Relaxed structures from a DFT study of H at the coincidence interface of Mo(110) with bcc Ta(110)

They can include metastable forms and reference structures, such as a clean host or a free molecule. Learned potentials proposed many of the starting structures, and made any amorphous part.

A periodic cell (HMo55Ta32), relaxed in r2SCAN with the first 17 atoms held:
88
Lattice="8.1857 0 0 -2.7286 7.7175 0 -0.6268 1.2572 22.9193" pbc="T T T"
Ta 3.364 1.287 19.558
Ta 6.138 2.074 19.581
Ta 0.764 3.126 19.567
Ta 3.575 4.18 19.581
Ta -1.836 4.964 19.558
Ta 0.819 6.128 19.581
Ta 3.491 6.987 19.611
Ta -2.021 7.843 19.581
Mo 5.173 5.881 21.932
Mo 1.683 8.348 21.932
Mo 3.439 3.192 22.01
Mo 6.141 3.328 22.01
Mo -0.281 5.822 22.01
Mo 2.494 5.797 21.977
Mo -1.053 8.415 22.01
Mo 4.36 8.436 21.977
Mo 0.693 3.268 22.154
Mo 0.414 0.715 1.306
Mo 3.181 0.687 1.295
Mo 5.887 0.713 1.305
Mo -0.534 3.317 1.298
Mo 2.235 3.286 1.306
Mo 4.952 3.294 1.315
Mo 1.333 5.848 1.307
Mo -1.413 5.87 1.309
Mo 4.055 5.86 1.284
Mo 1.325 1.997 3.513
Mo 4.053 2 3.514
Mo 6.781 1.995 3.516
Mo 0.415 4.573 3.515
Mo 3.142 4.571 3.521
Mo 5.864 4.573 3.518
Mo -0.497 7.141 3.509
Mo 2.237 7.141 3.517
Mo 4.962 7.143 3.522
Mo 0.411 0.709 5.746
Mo 5.869 0.708 5.746
Mo -0.499 3.283 5.746
Mo 2.231 3.282 5.747
Mo 4.96 3.281 5.746
Mo -1.405 5.855 5.75
Mo 1.324 5.853 5.745
Mo 4.051 5.855 5.746
Mo 3.142 0.707 5.751
Mo 1.318 1.992 7.968
Mo 4.045 1.988 7.965
Mo 6.777 1.989 7.973
Mo 0.409 4.566 7.968
Mo 3.137 4.561 7.973
Mo 5.87 4.567 7.971
Mo -0.497 7.139 7.953
Mo 2.231 7.135 7.967
Mo 4.962 7.137 7.97
Mo 0.424 0.679 10.18
Mo 3.134 0.701 10.165
Mo 5.873 0.696 10.178
Mo -0.494 3.266 10.178
Mo 2.217 3.276 10.183
Mo 4.96 3.285 10.189
Mo -1.416 5.839 10.169
Mo 4.036 5.849 10.174
Mo 1.293 5.851 10.177
Mo 5.789 4.455 12.437
Ta 6.876 1.925 12.475
Ta 1.386 1.975 12.517
Ta 4.104 2.092 12.45
Ta 0.277 4.534 12.508
Ta 3.042 4.628 12.478
Ta 4.978 7.001 12.493
Ta -0.54 7.079 12.548
Ta 2.217 7.187 12.48
H 0.84 8.168 13.312
Ta -1.842 5.194 14.934
Ta 6.082 2.207 15.038
Ta 0.737 3.156 15.034
Ta 3.606 3.994 15.042
Ta 0.913 5.963 14.984
Ta 3.551 6.945 15.017
Ta -2.058 8.048 14.97
Ta 3.404 1.125 15.056
Ta 7.554 1.2 17.289
Ta 2.087 2.172 17.322
Ta 4.863 3.122 17.271
Ta -0.572 4.098 17.268
Ta 2.169 5.06 17.299
Ta 4.896 6.03 17.271
Ta -0.593 6.983 17.281
Ta 2.121 7.934 17.298

A periodic cell (HMo55Ta32), relaxed in r2SCAN with the first 17 atoms held:
88
Lattice="8.1857 0 0 -2.7286 7.7175 0 -0.6268 1.2572 22.9193" pbc="T T T"
Ta 3.364 1.287 19.558
Ta 6.138 2.074 19.581
Ta 0.764 3.126 19.567
Ta 3.575 4.18 19.581
Ta -1.836 4.964 19.558
Ta 0.819 6.128 19.581
Ta 3.491 6.987 19.611
Ta -2.021 7.843 19.581
Mo 5.173 5.881 21.932
Mo 1.683 8.348 21.932
Mo 3.439 3.192 22.01
Mo 6.141 3.328 22.01
Mo -0.281 5.822 22.01
Mo 2.494 5.797 21.977
Mo -1.053 8.415 22.01
Mo 4.36 8.436 21.977
Mo 0.693 3.268 22.154
Mo 0.419 0.72 1.307
Mo 3.186 0.693 1.294
Mo 5.891 0.718 1.306
Mo -0.53 3.322 1.298
Mo 2.239 3.291 1.305
Mo 4.956 3.3 1.314
Mo -1.408 5.875 1.308
Mo 1.338 5.853 1.307
Mo 4.059 5.865 1.284
Mo 1.333 2.007 3.512
Mo 4.061 2.01 3.514
Mo 6.789 2.005 3.516
Mo 0.424 4.582 3.514
Mo 3.15 4.581 3.521
Mo 5.872 4.583 3.517
Mo 2.245 7.15 3.516
Mo -0.489 7.15 3.51
Mo 4.969 7.152 3.522
Mo 0.422 0.722 5.747
Mo 3.154 0.721 5.75
Mo 5.88 0.721 5.746
Mo -0.487 3.296 5.746
Mo 2.243 3.295 5.747
Mo 4.971 3.295 5.745
Mo -1.393 5.869 5.748
Mo 1.336 5.867 5.745
Mo 4.063 5.868 5.745
Mo 1.336 2.011 7.966
Mo 4.06 2.005 7.967
Mo 6.79 2.01 7.969
Mo 0.426 4.584 7.965
Mo 3.155 4.58 7.974
Mo 5.885 4.587 7.974
Mo -0.481 7.157 7.955
Mo 2.247 7.154 7.965
Mo 4.977 7.155 7.968
Mo 0.442 0.708 10.175
Mo 3.157 0.727 10.175
Mo 5.894 0.723 10.175
Mo -0.47 3.283 10.169
Mo 2.24 3.299 10.182
Mo 4.981 3.305 10.197
Mo -1.394 5.865 10.169
Mo 1.315 5.878 10.169
Mo 4.054 5.876 10.175
Mo 5.817 4.484 12.43
Ta 1.423 2.003 12.536
Ta 6.907 1.951 12.483
Ta 4.13 2.105 12.469
Ta 0.297 4.527 12.474
Ta 3.087 4.667 12.47
Ta 5.008 7.041 12.486
Ta -0.506 7.156 12.524
Ta 2.251 7.271 12.503
H 0.907 6.15 13.219
Ta -1.871 5.186 14.937
Ta 3.404 1.097 14.98
Ta 6.064 2.18 15.04
Ta 0.696 3.167 15.033
Ta 3.57 3.966 15.042
Ta 3.559 6.935 15.014
Ta -2.046 8.051 14.966
Ta 0.898 5.984 15.069
Ta 7.55 1.194 17.286
Ta 2.09 2.154 17.294
Ta 4.857 3.115 17.271
Ta -0.581 4.093 17.276
Ta 2.171 5.046 17.325
Ta 4.888 6.02 17.267
Ta -0.605 6.985 17.295
Ta 2.111 7.928 17.286

A periodic cell (HMo55Ta32), relaxed in r2SCAN with the first 17 atoms held:
88
Lattice="8.1857 0 0 -2.7286 7.7175 0 -0.6268 1.2572 22.9193" pbc="T T T"
Ta 3.364 1.287 19.558
Ta 6.138 2.074 19.581
Ta 0.764 3.126 19.567
Ta 3.575 4.18 19.581
Ta -1.836 4.964 19.558
Ta 0.819 6.128 19.581
Ta 3.491 6.987 19.611
Ta -2.021 7.843 19.581
Mo 5.173 5.881 21.932
Mo 1.683 8.348 21.932
Mo 3.439 3.192 22.01
Mo 6.141 3.328 22.01
Mo -0.281 5.822 22.01
Mo 2.494 5.797 21.977
Mo -1.053 8.415 22.01
Mo 4.36 8.436 21.977
Mo 0.693 3.268 22.154
Mo 0.42 0.717 1.308
Mo 3.187 0.69 1.294
Mo 5.892 0.715 1.306
Mo -0.529 3.32 1.298
Mo 2.24 3.288 1.306
Mo 4.957 3.297 1.316
Mo 1.339 5.849 1.308
Mo -1.407 5.872 1.309
Mo 4.06 5.862 1.284
Mo 1.335 2.002 3.513
Mo 4.063 2.004 3.515
Mo 6.791 2 3.517
Mo 0.425 4.577 3.515
Mo 3.151 4.575 3.524
Mo 5.874 4.577 3.518
Mo -0.487 7.144 3.511
Mo 2.246 7.145 3.517
Mo 4.97 7.146 3.522
Mo 0.425 0.715 5.746
Mo 5.882 0.713 5.748
Mo -0.485 3.29 5.748
Mo 2.246 3.289 5.748
Mo 4.973 3.287 5.747
Mo -1.391 5.86 5.75
Mo 1.339 5.858 5.748
Mo 4.064 5.86 5.747
Mo 3.158 0.712 5.752
Mo 1.342 2.004 7.959
Mo 4.066 1.993 7.973
Mo 6.795 1.999 7.972
Mo 0.427 4.576 7.973
Mo 3.157 4.57 7.978
Mo 5.89 4.575 7.979
Mo -0.476 7.146 7.953
Mo 2.248 7.144 7.974
Mo 4.977 7.14 7.96
Mo 0.458 0.687 10.121
Mo 3.161 0.717 10.187
Mo 5.888 0.701 10.185
Mo -0.464 3.283 10.179
Mo 2.243 3.283 10.186
Mo 4.988 3.291 10.197
Mo -1.394 5.853 10.183
Mo 1.314 5.868 10.186
Mo 4.062 5.863 10.182
H 0.206 0.859 11.918
Mo 5.83 4.445 12.445
Ta 6.902 1.95 12.493
Ta 4.153 2.085 12.474
Ta 0.314 4.564 12.507
Ta 3.067 4.652 12.465
Ta 4.987 6.952 12.545
Ta 2.207 7.216 12.535
Ta 1.485 2.041 12.592
Ta -0.483 7.129 12.577
Ta -1.858 5.194 14.942
Ta 3.397 1.098 14.985
Ta 6.053 2.197 15.043
Ta 0.695 3.166 15.047
Ta 3.576 3.983 15.031
Ta 0.902 5.991 14.973
Ta 3.543 6.954 15.039
Ta -2.059 8.053 14.991
Ta 7.546 1.199 17.297
Ta 2.087 2.159 17.3
Ta 4.85 3.124 17.273
Ta -0.584 4.096 17.273
Ta 2.16 5.056 17.295
Ta 4.887 6.025 17.276
Ta -0.599 6.983 17.284
Ta 2.107 7.934 17.286

A periodic cell (HMo55Ta32), relaxed in r2SCAN with the first 17 atoms held:
88
Lattice="8.1857 0 0 -2.7286 7.7175 0 -0.6268 1.2572 22.9193" pbc="T T T"
Ta 3.364 1.287 19.558
Ta 6.138 2.074 19.581
Ta 0.764 3.126 19.567
Ta 3.575 4.18 19.581
Ta -1.836 4.964 19.558
Ta 0.819 6.128 19.581
Ta 3.491 6.987 19.611
Ta -2.021 7.843 19.581
Mo 5.173 5.881 21.932
Mo 1.683 8.348 21.932
Mo 3.439 3.192 22.01
Mo 6.141 3.328 22.01
Mo -0.281 5.822 22.01
Mo 2.494 5.797 21.977
Mo -1.053 8.415 22.01
Mo 4.36 8.436 21.977
Mo 0.693 3.268 22.154
Mo 0.417 0.722 1.308
Mo 3.184 0.695 1.295
Mo 5.89 0.721 1.307
Mo -0.531 3.325 1.298
Mo 2.237 3.293 1.306
Mo 4.955 3.303 1.315
Mo -1.41 5.878 1.31
Mo 1.336 5.856 1.307
Mo 4.058 5.868 1.284
Mo 1.33 2.011 3.513
Mo 4.058 2.015 3.516
Mo 6.786 2.011 3.517
Mo 0.42 4.588 3.516
Mo 3.147 4.586 3.521
Mo 5.87 4.587 3.518
Mo -0.492 7.155 3.511
Mo 2.242 7.155 3.518
Mo 4.966 7.157 3.524
Mo 0.417 0.729 5.748
Mo 5.877 0.727 5.749
Mo -0.493 3.304 5.749
Mo 2.238 3.302 5.747
Mo 4.967 3.302 5.747
Mo 1.331 5.874 5.748
Mo 4.058 5.876 5.748
Mo 3.15 0.727 5.752
Mo -1.398 5.877 5.751
Mo 1.327 2.015 7.962
Mo 4.056 2.013 7.963
Mo 6.783 2.018 7.976
Mo 0.418 4.594 7.97
Mo 3.15 4.593 7.968
Mo 5.879 4.596 7.979
Mo -0.486 7.166 7.96
Mo 2.24 7.164 7.972
Mo 4.97 7.165 7.973
Mo 2.253 3.297 10.13
Mo 0.44 0.719 10.183
Mo 3.15 0.734 10.186
Mo 5.883 0.734 10.187
Mo -0.488 3.297 10.174
Mo 4.973 3.319 10.201
Mo -1.401 5.877 10.181
Mo 1.305 5.902 10.179
Mo 4.041 5.884 10.186
H 1.735 3.663 11.843
Mo 5.794 4.506 12.438
Ta 6.887 1.975 12.472
Ta 4.12 2.114 12.48
Ta 0.257 4.596 12.538
Ta 3.098 4.733 12.541
Ta 5.004 7.07 12.484
Ta 2.208 7.262 12.534
Ta 1.398 1.961 12.573
Ta -0.492 7.146 12.577
Ta -1.855 5.187 14.933
Ta 3.403 1.08 14.976
Ta 6.07 2.164 15.039
Ta 0.913 5.98 14.978
Ta 3.564 6.91 15.014
Ta -2.054 8.047 14.982
Ta 0.708 3.158 15.051
Ta 3.579 3.946 15.068
Ta 7.548 1.19 17.294
Ta 2.09 2.152 17.301
Ta 4.864 3.108 17.279
Ta -0.582 4.088 17.273
Ta 2.162 5.051 17.301
Ta 4.89 6.014 17.272
Ta -0.595 6.976 17.28
Ta 2.113 7.921 17.283

A periodic cell (HMo55Ta32), relaxed in r2SCAN with the first 17 atoms held:
88
Lattice="8.1857 0 0 -2.7286 7.7175 0 -0.6268 1.2572 22.9193" pbc="T T T"
Ta 3.364 1.287 19.558
Ta 6.138 2.074 19.581
Ta 0.764 3.126 19.567
Ta 3.575 4.18 19.581
Ta -1.836 4.964 19.558
Ta 0.819 6.128 19.581
Ta 3.491 6.987 19.611
Ta -2.021 7.843 19.581
Mo 5.173 5.881 21.932
Mo 1.683 8.348 21.932
Mo 3.439 3.192 22.01
Mo 6.141 3.328 22.01
Mo -0.281 5.822 22.01
Mo 2.494 5.797 21.977
Mo -1.053 8.415 22.01
Mo 4.36 8.436 21.977
Mo 0.693 3.268 22.154
Mo 0.414 0.721 1.308
Mo 3.181 0.694 1.295
Mo 5.887 0.719 1.306
Mo -0.534 3.323 1.298
Mo 2.235 3.292 1.306
Mo 4.952 3.3 1.316
Mo -1.413 5.877 1.309
Mo 1.333 5.854 1.308
Mo 4.054 5.866 1.284
Mo 1.325 2.009 3.514
Mo 4.052 2.012 3.515
Mo 6.78 2.007 3.519
Mo 0.414 4.584 3.514
Mo 3.141 4.582 3.522
Mo 5.863 4.585 3.518
Mo -0.498 7.152 3.511
Mo 2.237 7.152 3.517
Mo 4.96 7.154 3.523
Mo 0.408 0.726 5.75
Mo 5.868 0.725 5.747
Mo -0.501 3.298 5.747
Mo 2.23 3.297 5.749
Mo 4.959 3.297 5.748
Mo 1.323 5.87 5.746
Mo 4.05 5.871 5.747
Mo 3.14 0.725 5.752
Mo -1.408 5.872 5.75
Mo 1.318 2.013 7.974
Mo 4.042 2.01 7.973
Mo 6.775 2.012 7.977
Mo 0.404 4.583 7.959
Mo 3.137 4.584 7.974
Mo 5.866 4.591 7.98
Mo -0.499 7.162 7.954
Mo 2.231 7.162 7.959
Mo 4.962 7.158 7.974
Mo 1.284 5.89 10.125
Mo 0.427 0.709 10.184
Mo 3.14 0.731 10.186
Mo 5.865 0.723 10.185
Mo -0.494 3.299 10.182
Mo 2.214 3.297 10.185
Mo 4.956 3.312 10.198
Mo -1.413 5.865 10.184
Mo 4.036 5.886 10.179
H 1.521 5.707 11.924
Mo 5.762 4.494 12.447
Ta 1.399 1.994 12.54
Ta 6.88 1.956 12.46
Ta 4.1 2.123 12.474
Ta 3.053 4.67 12.497
Ta 4.994 7.051 12.493
Ta 0.222 4.524 12.559
Ta -0.508 7.146 12.577
Ta 2.222 7.311 12.587
Ta -1.846 5.186 14.945
Ta 3.415 1.084 14.984
Ta 6.083 2.181 15.027
Ta 3.603 3.96 15.046
Ta 0.915 5.978 14.992
Ta 3.568 6.92 15.03
Ta -2.041 8.046 14.973
Ta 0.735 3.156 15.056
Ta 7.555 1.192 17.288
Ta 2.099 2.152 17.298
Ta 4.869 3.108 17.273
Ta -0.573 4.089 17.277
Ta 2.169 5.05 17.303
Ta 4.893 6.017 17.274
Ta -0.592 6.977 17.284
Ta 2.116 7.924 17.287

A periodic cell (HMo55Ta32), relaxed in r2SCAN with the first 17 atoms held:
88
Lattice="8.1857 0 0 -2.7286 7.7175 0 -0.6268 1.2572 22.9193" pbc="T T T"
Ta 3.364 1.287 19.558
Ta 6.138 2.074 19.581
Ta 0.764 3.126 19.567
Ta 3.575 4.18 19.581
Ta -1.836 4.964 19.558
Ta 0.819 6.128 19.581
Ta 3.491 6.987 19.611
Ta -2.021 7.843 19.581
Mo 5.173 5.881 21.932
Mo 1.683 8.348 21.932
Mo 3.439 3.192 22.01
Mo 6.141 3.328 22.01
Mo -0.281 5.822 22.01
Mo 2.494 5.797 21.977
Mo -1.053 8.415 22.01
Mo 4.36 8.436 21.977
Mo 0.693 3.268 22.154
Mo 0.421 0.72 1.307
Mo 3.187 0.694 1.295
Mo 5.893 0.719 1.307
Mo -0.529 3.323 1.298
Mo 2.24 3.292 1.306
Mo 4.957 3.301 1.315
Mo -1.406 5.876 1.31
Mo 1.339 5.854 1.307
Mo 4.061 5.866 1.284
Mo 1.335 2.007 3.514
Mo 4.063 2.011 3.516
Mo 6.792 2.006 3.516
Mo 0.425 4.584 3.517
Mo 3.153 4.582 3.522
Mo 5.874 4.584 3.518
Mo -0.487 7.151 3.511
Mo 2.247 7.151 3.517
Mo 4.972 7.153 3.524
Mo 0.426 0.723 5.749
Mo 5.884 0.723 5.746
Mo -0.483 3.298 5.748
Mo 2.245 3.297 5.75
Mo 4.975 3.297 5.747
Mo 1.338 5.867 5.747
Mo 4.066 5.869 5.748
Mo 3.156 0.723 5.752
Mo -1.39 5.87 5.751
Mo 1.34 2.012 7.972
Mo 4.064 2.008 7.963
Mo 6.798 2.014 7.967
Mo 0.43 4.586 7.972
Mo 3.158 4.58 7.977
Mo 5.889 4.588 7.978
Mo -0.477 7.159 7.96
Mo 2.248 7.153 7.963
Mo 4.981 7.156 7.971
Mo 5.875 0.737 10.13
Mo 0.462 0.712 10.178
Mo 3.16 0.727 10.185
Mo -0.468 3.287 10.187
Mo 2.247 3.303 10.186
Mo 4.988 3.308 10.202
Mo -1.388 5.867 10.18
Mo 1.319 5.883 10.186
Mo 4.058 5.868 10.175
H 3.667 8.09 11.841
Mo 5.83 4.478 12.438
Ta 1.444 2.011 12.537
Ta 6.948 2.011 12.541
Ta 4.138 2.101 12.48
Ta 0.326 4.58 12.496
Ta 3.08 4.665 12.477
Ta 5.043 7.007 12.524
Ta -0.488 7.144 12.577
Ta 2.174 7.204 12.567
Ta -1.849 5.186 14.931
Ta 3.396 1.086 14.978
Ta 0.687 3.159 15.03
Ta 3.571 3.97 15.043
Ta 0.907 5.98 14.982
Ta 3.554 6.931 15.033
Ta -2.055 8.053 14.978
Ta 6.046 2.17 15.066
Ta 7.549 1.193 17.296
Ta 2.087 2.155 17.298
Ta 4.851 3.119 17.279
Ta -0.585 4.09 17.272
Ta 2.162 5.051 17.301
Ta 4.887 6.018 17.272
Ta -0.601 6.979 17.28
Ta 2.109 7.926 17.288

A periodic cell (HMo54Ta32), relaxed in r2SCAN with the first 17 atoms held:
87
Lattice="8.1857 0 0 -2.7286 7.7175 0 -0.6268 1.2572 22.9193" pbc="T T T"
Ta 3.364 1.287 19.558
Ta 6.138 2.074 19.581
Ta 0.764 3.126 19.567
Ta 3.575 4.18 19.581
Ta -1.836 4.964 19.558
Ta 0.819 6.128 19.581
Ta 3.491 6.987 19.611
Ta -2.021 7.843 19.581
Mo 5.173 5.881 21.932
Mo 1.683 8.348 21.932
Mo 3.439 3.192 22.01
Mo 6.141 3.328 22.01
Mo -0.281 5.822 22.01
Mo 2.494 5.797 21.977
Mo -1.053 8.415 22.01
Mo 4.36 8.436 21.977
Mo 0.693 3.268 22.154
Mo 0.45 0.746 1.323
Mo 3.219 0.721 1.305
Mo 5.924 0.749 1.318
Mo 2.27 3.317 1.316
Mo 4.988 3.329 1.325
Mo -0.497 3.351 1.309
Mo -1.373 5.904 1.323
Mo 1.372 5.881 1.32
Mo 4.093 5.892 1.291
Mo 1.388 2.052 3.53
Mo 4.116 2.054 3.534
Mo 6.843 2.052 3.54
Mo 0.48 4.627 3.535
Mo 3.206 4.626 3.544
Mo 5.928 4.629 3.539
Mo -0.432 7.196 3.534
Mo 2.301 7.194 3.534
Mo 5.026 7.199 3.546
Mo 0.508 0.787 5.776
Mo 3.236 0.789 5.774
Mo 5.959 0.794 5.775
Mo -0.402 3.362 5.773
Mo 2.328 3.359 5.777
Mo 5.054 3.361 5.78
Mo -1.311 5.932 5.78
Mo 1.416 5.937 5.775
Mo 4.141 5.936 5.771
Mo 1.441 2.092 8.014
Mo 4.171 2.094 8.019
Mo 6.897 2.089 8.008
Mo 0.538 4.66 8.003
Mo 3.254 4.661 8.004
Mo 5.988 4.665 8.007
Mo -0.379 7.233 8.001
Mo 2.348 7.238 8.017
Mo 5.078 7.246 7.99
Mo 0.569 0.813 10.21
Mo 3.296 0.847 10.229
Mo 6.022 0.844 10.24
Mo -0.35 3.387 10.22
Mo 2.391 3.408 10.236
Mo -1.258 5.968 10.206
Mo 1.443 5.969 10.226
Mo 4.173 5.978 10.175
Mo 5.127 3.423 10.252
Ta 7.051 2.121 12.547
Ta 0.404 4.654 12.469
Ta 3.372 4.836 12.521
Ta 5.171 7.045 12.454
Ta 2.351 7.359 12.544
Ta 1.575 2.124 12.565
Ta 4.32 2.287 12.572
Ta -0.349 7.254 12.562
H 5.292 5.178 12.915
Ta 6.122 5.03 14.693
Ta 3.373 1.059 14.969
Ta 0.515 3.129 15.02
Ta 0.804 5.971 14.96
Ta 3.547 6.856 15.029
Ta -2.053 7.978 14.95
Ta 6.021 2.056 15.072
Ta 3.328 3.904 15.061
Ta -0.676 4.083 17.239
Ta 4.869 5.951 17.227
Ta 7.525 1.149 17.28
Ta 2.042 2.131 17.3
Ta 4.81 3.077 17.292
Ta 2.087 5.038 17.292
Ta -0.639 6.957 17.265
Ta 2.074 7.897 17.284

A slab (HMo55Ta32), relaxed in r2SCAN with the first 17 atoms held:
88
Lattice="8.1857 0 0 -2.7286 7.7175 0 0 0 35.09" pbc="T T F"
Ta 0.708 0.125 13.314
Ta 3.364 1.287 13.292
Ta 6.138 2.074 13.314
Ta 0.764 3.126 13.301
Ta 3.575 4.18 13.314
Ta 6.35 4.964 13.292
Ta 0.819 6.128 13.314
Ta 3.491 6.987 13.344
Mo 4.412 0.63 15.666
Mo 1.676 0.697 15.743
Mo 7.089 0.718 15.71
Mo 3.439 3.192 15.743
Mo 6.141 3.328 15.743
Mo -0.281 5.822 15.743
Mo 2.494 5.797 15.71
Mo 5.173 5.881 15.666
Mo 0.693 3.268 15.888
H 3.093 0.604 5.479
Ta 4.854 0.263 6.482
Ta 7.603 1.17 6.51
Ta 2.184 2.144 6.485
Ta 4.899 3.174 6.509
Ta -0.568 4.046 6.5
Ta 2.102 5.036 6.515
Ta 4.802 6.037 6.498
Ta -0.631 6.931 6.521
Ta 0.759 0.208 8.716
Ta 3.493 1.199 8.709
Ta 6.226 2.139 8.702
Ta 0.776 3.113 8.722
Ta 3.494 4.093 8.706
Ta 6.227 5.034 8.703
Ta 0.768 6.016 8.717
Ta 3.49 6.982 8.711
Ta 4.845 0.236 11.007
Ta 7.582 1.178 11.012
Ta 2.124 2.157 11.028
Ta 4.867 3.12 11.012
Ta -0.584 4.07 11.023
Ta 2.133 5.06 11.02
Ta 4.868 6.004 11.01
Ta -0.605 6.964 11.014
Mo 2.559 1.947 17.946
Mo 3.431 7.119 17.945
Mo -0.209 1.977 17.962
Mo 5.264 1.973 17.959
Mo 1.609 4.547 17.959
Mo -1.162 4.578 17.957
Mo 4.326 4.553 17.971
Mo -2.038 7.133 17.966
Mo 0.71 7.108 17.963
Mo 1.606 0.683 20.17
Mo 4.338 0.69 20.182
Mo 7.067 0.691 20.184
Mo 0.707 3.258 20.177
Mo 3.433 3.268 20.171
Mo 6.157 3.26 20.176
Mo -0.208 5.836 20.174
Mo 2.52 5.835 20.184
Mo 5.243 5.838 20.184
Mo -0.215 1.977 22.408
Mo 2.52 1.974 22.435
Mo 5.25 1.973 22.406
Mo -1.118 4.548 22.411
Mo 4.337 4.543 22.402
Mo 1.606 4.553 22.408
Mo -2.025 7.123 22.402
Mo 0.704 7.12 22.406
Mo 3.428 7.12 22.41
Mo 1.624 0.709 24.624
Mo 7.076 0.701 24.648
Mo 3.416 3.24 24.624
Mo 6.15 3.252 24.648
Mo -0.204 5.846 24.649
Mo 2.512 5.82 24.648
Mo 5.246 5.835 24.625
Mo 4.362 0.673 24.659
Mo 0.677 3.277 24.66
Mo 2.521 1.974 26.72
Mo 5.279 1.948 26.802
Mo -0.243 2.003 26.796
Mo 4.337 4.543 26.803
Mo 1.575 4.57 26.797
Mo -2.027 7.125 26.804
Mo 0.734 7.1 26.802
Mo -1.14 4.564 26.89
Mo 3.447 7.106 26.892
Mo 5.241 5.838 28.59

A slab (HMo55Ta32), relaxed in r2SCAN with the first 17 atoms held:
88
Lattice="8.1857 0 0 -2.7286 7.7175 0 0 0 35.09" pbc="T T F"
Ta 0.708 0.125 13.314
Ta 3.364 1.287 13.292
Ta 6.138 2.074 13.314
Ta 0.764 3.126 13.301
Ta 3.575 4.18 13.314
Ta 6.35 4.964 13.292
Ta 0.819 6.128 13.314
Ta 3.491 6.987 13.344
Mo 4.412 0.63 15.666
Mo 1.676 0.697 15.743
Mo 7.089 0.718 15.71
Mo 3.439 3.192 15.743
Mo 6.141 3.328 15.743
Mo -0.281 5.822 15.743
Mo 2.494 5.797 15.71
Mo 5.173 5.881 15.666
Mo 0.693 3.268 15.888
Ta 4.871 0.215 6.508
Ta 7.597 1.195 6.509
Ta 2.141 2.145 6.512
Ta 4.862 3.117 6.508
Ta -0.602 4.087 6.508
Ta 2.13 5.036 6.511
Ta 4.853 6.017 6.505
Ta -0.597 6.976 6.507
Ta 0.762 0.216 8.708
Ta 3.49 1.192 8.712
Ta 6.222 2.143 8.707
Ta 0.769 3.117 8.717
Ta 3.502 4.09 8.711
Ta 6.234 5.041 8.708
Ta 0.777 6.018 8.709
Ta 3.498 6.975 8.706
Ta 4.85 0.234 11.01
Ta 7.581 1.182 11.013
Ta 2.122 2.16 11.031
Ta 4.867 3.118 11.015
Ta -0.584 4.075 11.019
Ta 2.135 5.059 11.021
Ta 4.873 6.005 11.006
Ta -0.598 6.973 11.014
Mo 2.558 1.948 17.947
Mo 3.431 7.12 17.946
Mo -0.209 1.977 17.963
Mo 5.263 1.973 17.959
Mo 1.609 4.548 17.959
Mo -1.162 4.578 17.957
Mo 4.326 4.554 17.971
Mo -2.037 7.133 17.965
Mo 0.71 7.108 17.963
Mo 1.606 0.684 20.17
Mo 4.337 0.691 20.181
Mo 7.066 0.69 20.185
Mo 0.707 3.258 20.177
Mo 3.433 3.268 20.171
Mo 6.156 3.26 20.176
Mo -0.208 5.837 20.174
Mo 2.52 5.836 20.184
Mo 5.243 5.837 20.182
Mo -0.215 1.978 22.406
Mo 2.522 1.975 22.438
Mo 5.25 1.973 22.407
Mo -1.119 4.549 22.409
Mo 4.336 4.544 22.402
Mo 1.605 4.553 22.407
Mo -2.025 7.125 22.403
Mo 0.704 7.12 22.406
Mo 3.429 7.12 22.411
Mo 1.624 0.71 24.627
Mo 7.076 0.703 24.645
Mo 3.415 3.241 24.628
Mo 0.678 3.278 24.649
Mo 6.156 3.253 24.644
Mo -0.2 5.841 24.646
Mo 2.511 5.82 24.646
Mo 5.247 5.836 24.622
Mo 4.361 0.674 24.661
Mo 2.499 1.989 26.738
Mo 5.29 1.94 26.82
Mo -0.237 1.996 26.798
Mo 4.345 4.542 26.799
Mo 1.583 4.566 26.8
Mo -2.022 7.118 26.8
Mo 0.746 7.095 26.822
Mo -1.122 4.553 26.874
Mo 3.472 7.088 26.896
H 3.797 1.073 27.858
Mo 5.266 5.821 28.587
